Relaxed surfaces of Ca4NbTa3N8 (R-3m)

Miller indices refer to the conventional cell with roughly a = 6.3 Å, c = 16.6 Å. A slab's termination, or an adsorbate's site, needn't be the most stable one. Unless it was free, the lattice is the bulk crystal's, which may come from another functional.

A (01-12) slab (12 Ca, 24 N, 3 Nb and 9 Ta atoms), relaxed in r2SCAN with the first 16 atoms held:
48
Lattice="6.3328 0 0 0 6.6428 0 0 0 26.7044" pbc="T T F"
N 1.603 1.8 12.089
N 4.729 1.8 12.089
Nb 0 0.303 12.21
Ta 3.166 0.303 12.21
Ca 0 3.624 12.21
Ca 3.166 3.624 12.21
N 1.603 5.448 12.332
N 4.729 5.448 12.332
N 0 0.272 14.407
N 3.166 0.279 14.384
Ca 1.583 2.115 14.5
Ca 4.75 2.115 14.5
Ta 1.583 5.436 14.5
Ta 4.75 5.436 14.5
N 0 3.951 14.616
N 3.166 3.958 14.592
Ca 3.166 0.005 7.5
Ca 0 0.054 7.477
N 1.556 4.714 7.559
N 4.777 4.714 7.559
N 1.587 1.866 7.702
N 4.746 1.866 7.702
Ta 0 3.381 7.829
Nb 3.166 3.284 7.868
N 0 3.299 9.795
N 3.166 3.296 9.821
N 0 0.282 9.911
N 3.166 0.296 9.968
Ta 1.56 1.703 9.963
Ta 4.773 1.703 9.963
Ca 1.579 5.181 9.955
Ca 4.754 5.181 9.955
N 1.552 5.459 16.746
N 4.781 5.459 16.746
Ca 3.166 0.54 16.757
Ca 0 0.562 16.768
Ta 0 4.034 16.757
Nb 3.166 4.018 16.761
N 1.566 2.414 16.919
N 4.767 2.414 16.919
Ta 1.591 2.396 18.868
Ta 4.742 2.396 18.868
N 0 3.865 18.992
N 3.166 1.021 19.139
N 3.166 3.843 19.087
N 0 1.04 19.178
Ca 1.587 5.689 19.215
Ca 4.745 5.689 19.215
